Relaxed structures from a DFT study of an O vacancy near the interface of SiO2 on the polar faces of 4H-SiC

They can include metastable forms and reference structures, such as a clean host or a free molecule. Learned potentials proposed many of the starting structures, and made any amorphous part.

A reaction's end (C91H10O63Si120), relaxed in r2SCAN:
284
Lattice="11.0972 0 0 -0.4268 11.089 0 -0.8096 0.6209 25.9901" pbc="T T T"
C 4.029 4.651 0.486
C 0.843 5.293 0.511
C 4.909 1.645 0.645
C 3.168 7.636 0.614
C 7.95 1.038 0.732
C 6.153 6.861 0.723
C 8.269 9.019 0.719
C 10.84 0.091 0.791
C 1.847 2.344 0.84
C 7.009 3.888 0.778
C 0.177 8.274 0.817
C 5.296 9.818 0.787
C 2.307 10.565 0.773
C 9.98 3.018 0.855
C 9.156 6.058 0.866
Si 2.694 5.857 1.095
Si 3.6 2.905 1.236
Si 6.578 2.174 1.34
Si 5.702 5.129 1.28
Si 4.875 8.082 1.341
Si 1.891 8.819 1.343
Si 7.026 10.316 1.273
Si 1.44 0.638 1.434
Si 0.567 3.592 1.354
Si 8.701 4.304 1.421
Si -0.241 6.565 1.437
Si 7.836 7.318 1.373
Si 9.972 9.482 1.4
Si 4.026 11.049 1.365
Si 9.609 1.336 1.528
C 2.717 5.841 3.087
C 6.581 2.144 3.234
C 3.605 2.897 3.168
C 0.602 3.625 3.243
C 5.709 5.105 3.192
C 4.865 8.07 3.221
C 1.894 8.801 3.234
C 7.024 10.307 3.198
C 4.024 11.035 3.245
C 1.453 0.651 3.297
C 8.712 4.346 3.285
C -0.23 6.563 3.29
C 7.862 7.313 3.251
C 9.988 9.509 3.277
C 9.586 1.373 3.354
Si 5.295 3.383 3.842
Si 2.324 4.129 3.81
Si 4.425 6.334 3.804
Si 1.484 7.067 3.848
Si 6.579 8.566 3.845
Si 6.16 0.425 3.864
Si 3.174 1.176 3.865
Si 0.197 1.898 3.92
Si 8.28 2.623 3.902
Si 10.428 4.841 3.898
Si 7.415 5.588 3.863
Si 9.569 7.793 3.897
Si 3.594 9.305 3.867
Si 0.606 10.013 3.9
Si 8.714 10.738 3.916
C 5.303 3.375 5.745
C 2.331 4.124 5.729
C 4.437 6.338 5.719
C 1.483 7.069 5.747
C 6.579 8.561 5.743
C 6.16 0.412 5.759
C 3.175 1.169 5.766
C 0.191 1.899 5.796
C 8.284 2.625 5.781
C 10.43 4.845 5.775
C 7.427 5.591 5.753
C 9.575 7.799 5.778
C 3.596 9.301 5.763
C 0.61 10.021 5.789
C 8.714 10.746 5.793
Si 1.471 0.665 6.407
Si 9.569 1.391 6.393
Si 6.574 2.133 6.384
Si 3.602 2.891 6.386
Si 0.63 3.627 6.384
Si 8.715 4.357 6.378
Si 5.715 5.107 6.361
Si 2.751 5.84 6.381
Si -0.226 6.573 6.377
Si 7.853 7.322 6.37
Si 4.872 8.061 6.37
Si 1.898 8.792 6.396
Si 10 9.523 6.411
Si 7.004 10.273 6.405
Si 4.027 11.022 6.395
C 5.717 5.111 8.246
C 7.854 7.331 8.246
C 1.47 0.668 8.297
C 9.57 1.389 8.265
C 6.573 2.125 8.267
C 3.605 2.884 8.287
C 0.637 3.627 8.263
C 8.722 4.356 8.255
C 2.751 5.84 8.282
C -0.22 6.58 8.254
C 4.879 8.061 8.268
C 1.9 8.795 8.286
C 10.003 9.532 8.294
C 7.006 10.277 8.296
C 4.027 11.018 8.292
Si 6.984 3.857 8.844
Si 9.155 6.113 8.836
Si 7.867 0.916 8.924
Si 4.875 1.65 8.943
Si 1.902 2.399 8.928
Si 10.031 3.105 8.856
Si 4.026 4.607 8.92
Si 1.045 5.345 8.915
Si 6.156 6.83 8.895
Si 3.182 7.565 8.92
Si 0.191 8.299 8.911
Si 8.289 9.044 8.914
Si 5.301 9.782 8.929
Si 2.324 10.521 8.923
Si -0.671 11.264 8.917
C 10.044 3.094 10.717
C 6.979 3.849 10.696
C 9.156 6.119 10.685
C 7.873 0.922 10.835
C 1.903 2.407 10.834
C 4.034 4.608 10.826
C 1.046 5.342 10.824
C 6.16 6.83 10.795
C 3.189 7.57 10.824
C 0.189 8.295 10.802
C 8.291 9.044 10.809
C 5.305 9.784 10.835
C 2.323 10.524 10.813
C -0.673 11.273 10.81
C 4.877 1.648 10.872
Si 8.726 4.354 11.113
Si 1.468 0.674 11.421
Si 5.766 5.092 11.399
Si 2.762 5.847 11.45
Si -0.262 6.56 11.408
Si 7.876 7.299 11.403
Si 1.893 8.799 11.429
Si 10.009 9.541 11.411
Si 9.582 1.425 11.463
Si 6.601 2.164 11.459
Si 3.599 2.897 11.5
Si 0.597 3.619 11.458
Si 4.896 8.061 11.474
Si 7.016 10.278 11.452
Si 4.018 10.998 11.491
C 8.735 4.338 12.838
C 1.474 0.675 13.28
C 5.812 5.08 13.281
C 2.784 5.863 13.345
C -0.288 6.533 13.311
C 7.897 7.27 13.302
C 1.877 8.796 13.306
C 10.014 9.557 13.282
C 7.02 10.278 13.341
C 9.582 1.452 13.444
C 6.616 2.178 13.394
C 0.562 3.621 13.407
C 4.916 8.057 13.42
C 4.019 10.982 13.419
C 3.583 2.915 13.459
Si 7.634 5.437 13.815
Si 8.353 2.878 13.896
Si 10.194 4.791 13.863
Si 4.55 6.3 13.927
Si 1.421 7.069 13.9
Si 9.594 7.814 13.867
Si 0.616 10.043 13.901
Si 8.728 10.778 13.945
Si 6.173 0.429 13.975
Si 3.159 1.146 13.979
Si 0.225 1.872 14.006
Si 5.343 3.413 13.973
Si 2.254 4.193 14.003
Si 6.66 8.527 13.982
Si 3.554 9.217 14.049
C 8.718 4.404 15.164
H 1.268 7.138 15.347
O 9.536 7.949 15.501
O 0.669 10.207 15.55
O 6.096 0.441 15.593
O 2.951 1.027 15.614
O 5.493 3.628 15.609
O 2.026 4.493 15.605
O 4.777 6.17 15.561
O 6.989 8.569 15.618
O 8.734 10.525 15.58
O 0.426 1.656 15.671
O 3.323 8.952 15.672
Si 1.526 0.539 16.243
H 8.701 4.444 16.25
Si 8.488 9.015 16.152
Si 5.175 4.923 16.531
Si 2.386 5.145 17.037
H 10.399 1.732 17.101
O 2.423 6.76 17.103
Si 3.077 8.251 17.13
Si 6.245 0.747 17.155
O 7.46 1.788 17.366
O 3.86 4.598 17.419
O 4.898 1.454 17.725
O 6.274 5.289 17.653
O 8.763 8.977 17.721
O 4.543 8.178 17.8
O 1.202 11.483 17.847
O 6.094 10.403 17.874
O 10.027 1.517 17.969
O 1.401 4.497 18.138
O 2.096 9.102 18.101
Si 8.633 2.167 18.412
O 8.769 3.792 18.511
Si 5.583 9.068 18.645
O 8.966 6.508 18.72
Si 8.399 8.011 18.961
Si 1.484 10.323 18.976
Si 4.554 2.223 19.111
O 6.786 8.07 19.058
O 2.978 2.574 19.187
Si 5.892 5.053 19.254
O 5.461 3.506 19.397
Si 1.858 3.688 19.47
Si 8.725 5.091 19.481
H 4.869 5.971 19.738
O 0.095 10 19.734
O 8.214 1.514 19.836
O 4.86 9.569 19.986
O 0.539 2.997 20.108
O 7.248 5.212 20.13
O 2.523 10.688 20.188
O 4.974 1.19 20.272
O 9.04 8.618 20.304
O 2.453 4.795 20.52
O 9.833 4.893 20.642
Si 4.082 10.792 20.674
Si -1.002 9.695 20.883
Si -0.438 3.635 21.239
Si 8.726 1.218 21.335
O 9.281 11.012 21.365
O 1.049 6.808 21.596
O 9.634 2.513 21.768
Si 1.824 5.408 21.869
O -0.295 9 22.176
O 4.569 10.716 22.215
O 7.398 1.006 22.268
O 0.634 4.301 22.31
Si 0.323 7.648 22.778
O 2.92 5.679 23.012
Si 5.662 11.545 23.096
O -0.774 6.707 23.519
H 1.136 4.135 23.809
O 5.234 1.541 23.906
O 1.392 7.876 23.962
O 4.125 3.7 24.159
O 9.81 1.994 24.346
O 9.289 4.467 24.284
O 6.744 8.189 24.324
O 4.062 8.298 24.296
O 2.425 10.165 24.346
O 6.194 10.612 24.288
O 2.601 1.609 24.372
O 5.037 5.982 24.365
O 8.734 10.335 24.36
O 0.01 11.196 24.355
Si 3.565 5.162 24.466
O 1.639 4.382 24.621
Si 4.062 2.229 24.75
Si 9.885 5.909 24.845
Si 5.358 7.484 24.847
Si 2.56 8.619 24.773
Si 7.335 9.636 24.855
Si 1.504 11.337 24.925
Si 9.646 11.584 24.92
Si 8.892 3.101 25.113
H 1.075 4.967 25.163
O 7.501 2.135 25.326
O 8.581 6.705 25.415
H 0.976 2.873 25.747
H 6.235 4.5 25.673
H -0.659 8.857 25.711
H 4.469 10.455 25.685

A reaction's end (C91H10O63Si120), relaxed in r2SCAN:
284
Lattice="11.0972 0 0 -0.4268 11.089 0 -0.8096 0.6209 25.9901" pbc="T T T"
C 4.041 4.643 0.482
C 0.854 5.32 0.505
C 3.18 7.65 0.599
C 7.966 1.052 0.727
C 4.933 1.649 0.663
C 6.163 6.868 0.71
C 8.282 9.034 0.713
C 10.853 0.112 0.778
C 1.875 2.404 0.758
C 9.998 3.033 0.847
C 7.024 3.899 0.778
C 0.187 8.292 0.811
C 5.309 9.827 0.792
C 2.32 10.583 0.774
C 9.168 6.071 0.864
Si 2.68 5.862 1.052
Si 3.619 2.91 1.235
Si 6.6 2.183 1.348
Si 0.588 3.627 1.326
Si 5.724 5.139 1.29
Si 4.881 8.091 1.337
Si 1.901 8.834 1.336
Si 7.039 10.329 1.272
Si 1.456 0.679 1.389
Si 8.721 4.318 1.419
Si -0.23 6.582 1.433
Si 7.852 7.33 1.366
Si 9.987 9.501 1.391
Si 4.039 11.055 1.373
Si 9.625 1.354 1.52
C 2.728 5.853 3.066
C 6.595 2.157 3.235
C 3.615 2.91 3.159
C 0.616 3.639 3.225
C 5.719 5.117 3.189
C 7.872 7.326 3.244
C 4.876 8.08 3.216
C 1.906 8.816 3.226
C 7.035 10.319 3.195
C 4.035 11.046 3.248
C 1.466 0.683 3.264
C 9.597 1.387 3.348
C 8.724 4.359 3.283
C -0.22 6.58 3.286
C 10 9.526 3.267
Si 5.306 3.393 3.838
Si 2.332 4.145 3.798
Si 4.43 6.346 3.796
Si 1.495 7.079 3.838
Si 6.589 8.578 3.84
Si 6.172 0.436 3.864
Si 3.183 1.19 3.857
Si 0.208 1.918 3.906
Si 8.294 2.636 3.901
Si 10.441 4.855 3.888
Si 7.429 5.601 3.859
Si 9.582 7.809 3.89
Si 3.604 9.315 3.864
Si 0.619 10.036 3.88
Si 8.725 10.753 3.91
C 5.31 3.386 5.74
C 2.339 4.136 5.719
C 7.435 5.603 5.749
C 4.444 6.348 5.712
C 1.493 7.081 5.739
C 6.587 8.572 5.738
C 6.169 0.423 5.756
C 3.183 1.181 5.758
C 0.2 1.912 5.785
C 8.293 2.636 5.777
C 10.44 4.856 5.767
C 9.584 7.812 5.772
C 3.605 9.311 5.758
C 0.621 10.038 5.774
C 8.723 10.758 5.787
Si 1.479 0.679 6.399
Si 9.579 1.403 6.387
Si 6.582 2.144 6.381
Si 3.609 2.903 6.38
Si 0.639 3.639 6.377
Si 8.724 4.368 6.373
Si 5.722 5.118 6.356
Si 2.758 5.851 6.376
Si -0.216 6.585 6.37
Si 7.862 7.334 6.365
Si 4.88 8.071 6.366
Si 1.906 8.804 6.387
Si 10.01 9.536 6.402
Si 7.013 10.283 6.4
Si 4.035 11.033 6.39
C 5.723 5.119 8.242
C -0.213 6.589 8.247
C 7.861 7.339 8.241
C 1.477 0.678 8.29
C 9.577 1.399 8.259
C 6.579 2.134 8.262
C 3.611 2.894 8.282
C 0.643 3.636 8.257
C 8.729 4.366 8.25
C 2.757 5.849 8.277
C 4.884 8.069 8.264
C 1.905 8.803 8.279
C 10.011 9.541 8.286
C 7.012 10.286 8.29
C 4.032 11.028 8.287
Si 6.99 3.867 8.839
Si 9.161 6.122 8.831
Si 7.873 0.925 8.918
Si 4.88 1.659 8.939
Si 1.908 2.409 8.924
Si 10.038 3.114 8.852
Si 4.031 4.616 8.918
Si 1.052 5.354 8.912
Si 6.162 6.838 8.89
Si 3.187 7.572 8.917
Si 0.197 8.307 8.904
Si 8.295 9.053 8.908
Si 5.306 9.79 8.923
Si 2.329 10.53 8.916
Si -0.665 11.273 8.911
C 10.049 3.101 10.714
C 6.983 3.856 10.691
C 9.161 6.126 10.68
C 7.877 0.928 10.828
C 1.906 2.415 10.831
C 4.036 4.615 10.827
C 1.051 5.348 10.823
C 6.164 6.835 10.788
C 3.192 7.573 10.824
C 0.192 8.301 10.795
C 8.294 9.051 10.802
C 5.307 9.789 10.829
C 2.325 10.53 10.806
C -0.669 11.28 10.803
C 4.878 1.656 10.868
Si 8.73 4.361 11.11
Si 1.471 0.681 11.415
Si 5.769 5.098 11.395
Si -0.259 6.566 11.404
Si 7.88 7.305 11.396
Si 1.896 8.804 11.424
Si 10.012 9.548 11.403
Si 7.018 10.285 11.447
Si 9.585 1.431 11.458
Si 6.604 2.17 11.453
Si 3.599 2.905 11.502
Si 0.601 3.627 11.46
Si 2.763 5.849 11.461
Si 4.9 8.064 11.469
Si 4.02 11.004 11.484
C 8.737 4.343 12.835
C 1.475 0.681 13.272
C 5.814 5.083 13.277
C -0.287 6.537 13.306
C 7.899 7.275 13.294
C 1.878 8.8 13.299
C 10.014 9.562 13.272
C 7.019 10.284 13.337
C 9.582 1.456 13.438
C 6.619 2.18 13.384
C 0.562 3.628 13.413
C 2.782 5.862 13.37
C 4.919 8.057 13.414
C 4.019 10.985 13.408
C 3.582 2.921 13.466
Si 7.634 5.442 13.81
Si 8.354 2.883 13.89
Si 10.194 4.796 13.861
Si 4.555 6.301 13.935
Si 1.418 7.077 13.905
Si 9.595 7.819 13.857
Si 0.616 10.048 13.89
Si 8.728 10.782 13.939
Si 6.168 0.434 13.97
Si 3.161 1.149 13.973
Si 0.223 1.876 14.001
Si 5.347 3.413 13.965
Si 2.246 4.194 14.041
Si 6.661 8.531 13.976
Si 3.557 9.22 14.037
C 8.718 4.409 15.16
H 1.251 7.155 15.351
O 9.538 7.951 15.488
O 0.665 10.211 15.535
O 6.06 0.458 15.587
O 2.951 1.027 15.606
O 5.516 3.616 15.598
O 4.803 6.16 15.565
O 6.989 8.57 15.61
O 8.735 10.527 15.573
O 0.423 1.659 15.665
O 1.988 4.463 15.658
O 3.337 8.944 15.656
Si 8.489 9.015 16.142
Si 1.523 0.541 16.23
H 8.698 4.448 16.247
Si 5.188 4.902 16.527
H 10.383 1.737 17.101
Si 2.402 5.119 17.086
O 2.469 6.728 17.068
Si 3.055 8.24 17.106
Si 6.219 0.756 17.152
O 7.44 1.798 17.339
O 3.877 4.546 17.406
O 6.273 5.264 17.663
O 8.775 8.963 17.708
O 4.879 1.452 17.756
O 4.485 8.229 17.846
O 6.088 10.406 17.849
O 1.203 11.479 17.831
O 10.007 1.518 17.966
O 1.971 9.04 18.001
O 1.486 4.594 18.312
Si 8.602 2.146 18.408
O 8.733 3.766 18.559
Si 5.587 9.082 18.647
O 8.952 6.479 18.715
Si 8.391 7.989 18.935
Si 1.462 10.273 18.915
O 6.777 8.044 18.997
Si 4.527 2.211 19.149
O 2.954 2.586 19.233
Si 5.863 5.038 19.257
O 5.446 3.49 19.43
Si 8.688 5.082 19.506
Si 1.868 3.705 19.622
H 4.82 5.95 19.714
O 0.075 10.018 19.705
O 8.161 1.432 19.796
O 4.97 9.59 20.034
O 7.207 5.229 20.143
O 2.576 10.553 20.062
O 0.487 3.025 20.156
O 4.932 1.174 20.308
O 9.024 8.601 20.277
O 9.772 4.894 20.689
Si 4.069 10.759 20.677
O 2.45 4.633 20.848
Si 10.083 9.675 20.851
H 1.375 1.363 21.142
Si 8.661 1.155 21.303
Si -0.537 3.616 21.295
O 9.255 10.978 21.35
O 9.522 2.473 21.737
O 1.082 6.682 21.723
O 1.953 1.168 21.886
Si 1.673 5.228 22.146
O -0.282 8.955 22.109
O 7.339 0.938 22.233
O 4.508 10.668 22.236
O 0.452 4.178 22.471
H 1.735 1.822 22.555
Si 0.332 7.644 22.791
Si 5.613 11.502 23.087
O 2.52 5.463 23.509
O -0.77 6.743 23.555
O 5.206 1.518 23.895
O 1.384 8.004 23.948
O 4.186 3.712 24.226
O 9.818 2.009 24.332
O 9.268 4.488 24.285
O 5.061 6.029 24.298
O 6.77 8.206 24.314
O 4.071 8.312 24.28
O 8.736 10.361 24.345
O 6.18 10.61 24.297
O 2.58 1.685 24.442
O 2.503 10.236 24.376
O 0.025 11.198 24.366
Si 3.692 5.174 24.601
Si 4.084 2.225 24.78
Si 5.379 7.527 24.836
Si 2.578 8.673 24.767
Si 7.348 9.659 24.85
Si 9.925 5.903 24.862
Si 1.518 11.365 24.93
Si 9.657 11.603 24.908
Si 8.901 3.117 25.102
O 7.505 2.153 25.32
O 8.607 6.707 25.421
H 1.01 3.015 25.652
H 6.268 4.503 25.674
H -0.647 8.868 25.706
H 4.48 10.472 25.691

A reaction's end (C91H10O63Si120), relaxed in r2SCAN:
284
Lattice="11.0972 0 0 -0.4268 11.089 0 -0.8096 0.6209 25.9901" pbc="T T T"
C 4.04 4.652 0.527
C 4.914 1.636 0.649
C 1.869 2.399 0.74
C 9.954 3.071 0.742
C 6.135 6.869 0.706
C 3.143 7.629 0.657
C 8.255 9.04 0.702
C 2.289 10.568 0.746
C 10.819 0.144 0.751
C 7.915 1.027 0.778
C 7.005 3.895 0.795
C 9.2 6.053 0.796
C 0.159 8.312 0.812
C 5.277 9.819 0.784
C 1.044 5.397 0.857
Si 3.607 2.908 1.235
Si 0.583 3.638 1.295
Si 5.719 5.138 1.31
Si 2.767 5.879 1.28
Si 7.852 7.321 1.326
Si 4.855 8.093 1.341
Si 7.005 10.322 1.291
Si 1.434 0.683 1.367
Si 6.567 2.181 1.374
Si 8.715 4.325 1.392
Si 1.871 8.833 1.355
Si 9.963 9.525 1.372
Si 4.007 11.048 1.359
Si 9.604 1.391 1.487
Si -0.217 6.601 1.453
C 3.606 2.911 3.164
C 0.603 3.633 3.217
C 5.72 5.126 3.21
C 2.777 5.868 3.196
C 7.871 7.326 3.22
C 4.869 8.085 3.227
C 1.892 8.822 3.241
C 7.018 10.32 3.202
C 4.018 11.046 3.24
C 1.453 0.686 3.251
C 9.587 1.41 3.324
C 6.574 2.165 3.254
C 8.723 4.371 3.264
C -0.235 6.599 3.306
C 9.985 9.543 3.256
Si 2.324 4.14 3.821
Si 6.585 8.579 3.837
Si 6.154 0.439 3.867
Si 3.169 1.192 3.854
Si 0.198 1.925 3.901
Si 8.285 2.649 3.893
Si 5.294 3.402 3.854
Si 10.438 4.861 3.883
Si 7.432 5.607 3.857
Si 4.456 6.359 3.861
Si 1.489 7.089 3.87
Si 9.572 7.823 3.891
Si 3.596 9.319 3.871
Si 0.604 10.046 3.88
Si 8.714 10.771 3.896
C 2.332 4.136 5.737
C 6.585 8.576 5.739
C 6.159 0.428 5.76
C 3.175 1.185 5.76
C 0.193 1.915 5.785
C 8.288 2.646 5.774
C 5.302 3.395 5.754
C 10.437 4.862 5.769
C 7.437 5.609 5.751
C 4.456 6.359 5.755
C 1.486 7.089 5.762
C 9.575 7.824 5.775
C 3.6 9.315 5.767
C 0.612 10.045 5.776
C 8.716 10.771 5.779
Si 1.471 0.685 6.401
Si 9.573 1.411 6.386
Si 6.577 2.15 6.382
Si 3.602 2.905 6.39
Si 0.631 3.642 6.383
Si 8.723 4.374 6.376
Si 5.728 5.123 6.375
Si 2.757 5.856 6.388
Si -0.225 6.592 6.375
Si 7.859 7.34 6.37
Si 4.881 8.082 6.383
Si 1.899 8.814 6.396
Si 10.002 9.547 6.402
Si 7.009 10.29 6.397
Si 4.027 11.039 6.395
C 7.858 7.344 8.247
C 1.473 0.684 8.294
C 9.574 1.405 8.261
C 6.577 2.139 8.267
C 3.608 2.898 8.291
C 0.639 3.64 8.264
C 8.727 4.37 8.255
C 5.725 5.122 8.257
C 2.755 5.853 8.288
C -0.218 6.594 8.254
C 4.884 8.079 8.277
C 1.902 8.811 8.287
C 10.007 9.549 8.288
C 7.011 10.292 8.291
C 4.029 11.034 8.293
Si 6.991 3.869 8.848
Si 9.158 6.126 8.836
Si 7.872 0.93 8.921
Si 4.879 1.664 8.944
Si 1.905 2.414 8.93
Si 10.035 3.119 8.858
Si 4.03 4.62 8.925
Si 1.048 5.358 8.917
Si 6.161 6.844 8.899
Si 3.184 7.579 8.923
Si 0.193 8.313 8.908
Si 8.293 9.058 8.91
Si 5.305 9.798 8.929
Si 2.326 10.537 8.921
Si -0.668 11.279 8.914
C 10.049 3.105 10.721
C 6.984 3.857 10.7
C 9.16 6.128 10.686
C 7.878 0.932 10.834
C 1.906 2.419 10.839
C 4.037 4.619 10.833
C 1.05 5.353 10.828
C 6.164 6.84 10.796
C 3.191 7.579 10.83
C 0.191 8.306 10.801
C 8.295 9.055 10.806
C 5.308 9.796 10.834
C 2.324 10.535 10.811
C -0.67 11.285 10.809
C 4.879 1.661 10.874
Si 8.731 4.364 11.116
Si 1.47 0.685 11.421
Si 5.77 5.102 11.401
Si -0.259 6.571 11.408
Si 7.881 7.309 11.4
Si 1.895 8.81 11.429
Si 10.012 9.553 11.408
Si 7.021 10.288 11.449
Si 9.586 1.435 11.464
Si 6.605 2.172 11.461
Si 3.601 2.91 11.507
Si 0.602 3.631 11.466
Si 2.764 5.855 11.462
Si 4.9 8.071 11.472
Si 4.019 11.009 11.485
C 8.74 4.345 12.841
C 1.477 0.685 13.281
C 5.816 5.087 13.283
C -0.284 6.541 13.31
C 7.902 7.278 13.298
C 1.88 8.804 13.306
C 10.017 9.566 13.28
C 7.024 10.284 13.337
C 9.585 1.46 13.448
C 6.62 2.181 13.399
C 0.566 3.633 13.423
C 2.786 5.868 13.368
C 4.92 8.064 13.416
C 4.018 10.989 13.406
C 3.586 2.926 13.47
Si 7.637 5.446 13.814
Si 8.356 2.886 13.899
Si 10.197 4.801 13.867
Si 4.557 6.307 13.933
Si 1.421 7.08 13.907
Si 9.598 7.821 13.861
Si 0.619 10.051 13.9
Si 8.73 10.784 13.947
Si 6.17 0.428 13.966
Si 3.164 1.154 13.975
Si 0.227 1.881 14.01
Si 5.349 3.418 13.975
Si 2.254 4.2 14.041
Si 6.664 8.533 13.976
Si 3.559 9.226 14.041
C 8.72 4.415 15.166
H 1.258 7.152 15.354
O 9.543 7.95 15.493
O 0.674 10.215 15.549
O 6.057 0.394 15.581
O 2.961 1.032 15.61
O 5.512 3.631 15.61
O 4.804 6.176 15.565
O 6.99 8.566 15.612
O 8.734 10.522 15.582
O 0.433 1.664 15.675
O 2.021 4.481 15.659
O 3.34 8.96 15.664
Si 8.489 9.009 16.145
Si 1.536 0.547 16.238
H 8.7 4.455 16.251
Si 5.205 4.928 16.531
Si 6.242 0.706 17.136
H 10.417 1.709 17.111
Si 2.421 5.148 17.084
O 2.448 6.761 17.091
Si 3.096 8.252 17.117
O 7.464 1.75 17.285
O 3.901 4.597 17.429
O 4.911 1.411 17.743
O 6.304 5.289 17.658
O 8.762 8.941 17.714
O 4.558 8.162 17.792
O 1.22 11.497 17.841
O 6.115 10.373 17.868
O 10.019 1.469 17.961
O 2.112 9.105 18.08
O 1.509 4.579 18.291
Si 8.608 2.104 18.368
O 8.737 3.726 18.496
Si 5.6 9.042 18.643
O 8.971 6.439 18.667
Si 8.409 7.944 18.932
Si 1.485 10.319 18.951
Si 4.605 2.192 19.13
O 6.797 8.035 19.061
O 3.048 2.599 19.234
Si 5.925 5.018 19.252
O 5.547 3.456 19.383
Si 8.735 5.034 19.453
Si 1.928 3.688 19.585
O 0.085 9.985 19.68
O 8.139 1.404 19.755
H 4.875 5.899 19.754
O 4.865 9.543 19.98
O 0.586 2.923 20.082
O 7.275 5.199 20.134
O 2.516 10.675 20.171
O 4.994 1.152 20.295
O 9.093 8.502 20.271
O 9.857 4.795 20.595
Si 4.068 10.755 20.669
O 2.458 4.662 20.806
Si -0.996 9.631 20.828
Si -0.465 3.493 21.17
Si 8.66 1.104 21.251
O 9.217 10.906 21.292
O 9.581 2.39 21.655
O 0.958 6.616 21.773
Si 1.683 5.211 22.12
O -0.242 8.974 22.109
O 7.351 0.912 22.202
O 4.509 10.657 22.224
O 0.508 4.061 22.376
Si 0.084 7.548 22.78
O 9.772 6.764 23.096
Si 5.612 11.523 23.059
O 2.513 5.466 23.483
O 5.221 1.595 23.794
H -0.097 4.356 23.78
O 8.244 4.423 24.037
O 1.031 7.754 24.106
Si 9.298 5.694 24.232
O 2.659 1.517 24.346
O 9.604 2.077 24.285
O 4.076 3.696 24.251
O 5.043 5.998 24.31
O 3.857 8.165 24.29
O 6.656 8.232 24.313
O 2.192 10.02 24.295
O 8.677 10.404 24.334
O 6.124 10.64 24.297
O -0.055 11.376 24.312
O -0.447 4.835 24.566
Si 3.652 5.176 24.624
Si 4.081 2.19 24.754
Si 5.269 7.521 24.833
Si 2.337 8.49 24.786
Si 7.292 9.681 24.844
Si 9.992 0.604 24.877
Si 1.446 11.307 24.891
Si 8.598 3.137 25.021
O 7.321 2.103 25.364
O 8.701 6.699 25.356
H 1.011 2.999 25.635
H 6.218 4.505 25.691
H -0.67 8.871 25.708
H 4.44 10.442 25.68
H 0.266 6.108 25.766
